Relaxed structures: Fe13Ir3

In Fe13Ir3, every Fe atom was replaced by Co or Ru. Each began in the structure of Fe13Ir3, and the atoms and the lattice relaxed within its symmetry.

Fe13Ir3 (P4/mmm), spin-polarized, relaxed in r2SCAN:
{"group": "P4/mmm", "cell": {"a": 5.849, "c": 5.826}, "sites": [["Fe", "1a", 0, 0, 0], ["Fe", "2e", 0, 0.5, 0.5], ["Fe", "2f", 0, 0.5, 0], ["Fe", "8r", 0.2472, 0.2472, 0.2471], ["Ir", "1b", 0, 0, 0.5], ["Ir", "1c", 0.5, 0.5, 0], ["Ir", "1d", 0.5, 0.5, 0.5]]}

Fe13Ir3 (P4/mmm), spin-polarized, relaxed in PBEsol:
{"group": "P4/mmm", "cell": {"a": 5.769, "c": 5.739}, "sites": [["Fe", "1a", 0, 0, 0], ["Fe", "2e", 0, 0.5, 0.5], ["Fe", "2f", 0, 0.5, 0], ["Fe", "8r", 0.2464, 0.2464, 0.2459], ["Ir", "1b", 0, 0, 0.5], ["Ir", "1c", 0.5, 0.5, 0], ["Ir", "1d", 0.5, 0.5, 0.5]]}

Co13Ir3 (P4/mmm), spin-polarized, unstable to distortion according to a learned potential, relaxed in r2SCAN:
{"group": "P4/mmm", "cell": {"a": 5.757, "c": 5.738}, "sites": [["Co", "1a", 0, 0, 0], ["Co", "2e", 0, 0.5, 0.5], ["Co", "2f", 0, 0.5, 0], ["Co", "8r", 0.2448, 0.2448, 0.2436], ["Ir", "1b", 0, 0, 0.5], ["Ir", "1c", 0.5, 0.5, 0], ["Ir", "1d", 0.5, 0.5, 0.5]]}

Co13Ir3 (P4/mmm), spin-polarized, unstable to distortion according to a learned potential, relaxed in PBEsol (doubtful: it relaxed to a cell whose proportions differ from the given one's by over 8%):
{"group": "P4/mmm", "cell": {"a": 5.851, "c": 5.346}, "sites": [["Co", "1a", 0, 0, 0], ["Co", "2e", 0, 0.5, 0.5], ["Co", "2f", 0, 0.5, 0], ["Co", "8r", 0.2438, 0.2438, 0.239], ["Ir", "1b", 0, 0, 0.5], ["Ir", "1c", 0.5, 0.5, 0], ["Ir", "1d", 0.5, 0.5, 0.5]]}

Ru13Ir3 (P4/mmm), spin-polarized, unstable to distortion according to a learned potential, relaxed in PBEsol:
{"group": "P4/mmm", "cell": {"a": 6.44, "c": 5.393}, "sites": [["Ir", "1b", 0, 0, 0.5], ["Ir", "1c", 0.5, 0.5, 0], ["Ir", "1d", 0.5, 0.5, 0.5], ["Ru", "1a", 0, 0, 0], ["Ru", "2e", 0, 0.5, 0.5], ["Ru", "2f", 0, 0.5, 0], ["Ru", "8r", 0.2487, 0.2487, 0.2492]]}

Ru13Ir3 (P4/mmm), held on the lattice of Fe13Ir3, relaxed in r2SCAN:
{"group": "P4/mmm", "cell": {"a": 5.849, "c": 5.827}, "sites": [["Ir", "1b", 0, 0, 0.5], ["Ir", "1c", 0.5, 0.5, 0], ["Ir", "1d", 0.5, 0.5, 0.5], ["Ru", "1a", 0, 0, 0], ["Ru", "2e", 0, 0.5, 0.5], ["Ru", "2f", 0, 0.5, 0], ["Ru", "8r", 0.2474, 0.2474, 0.2467]]}

Ru13Ir3 (P4/mmm), held on the lattice of Fe13Ir3, relaxed in PBEsol:
{"group": "P4/mmm", "cell": {"a": 5.769, "c": 5.739}, "sites": [["Ir", "1b", 0, 0, 0.5], ["Ir", "1c", 0.5, 0.5, 0], ["Ir", "1d", 0.5, 0.5, 0.5], ["Ru", "1a", 0, 0, 0], ["Ru", "2e", 0, 0.5, 0.5], ["Ru", "2f", 0, 0.5, 0], ["Ru", "8r", 0.2476, 0.2476, 0.2471]]}
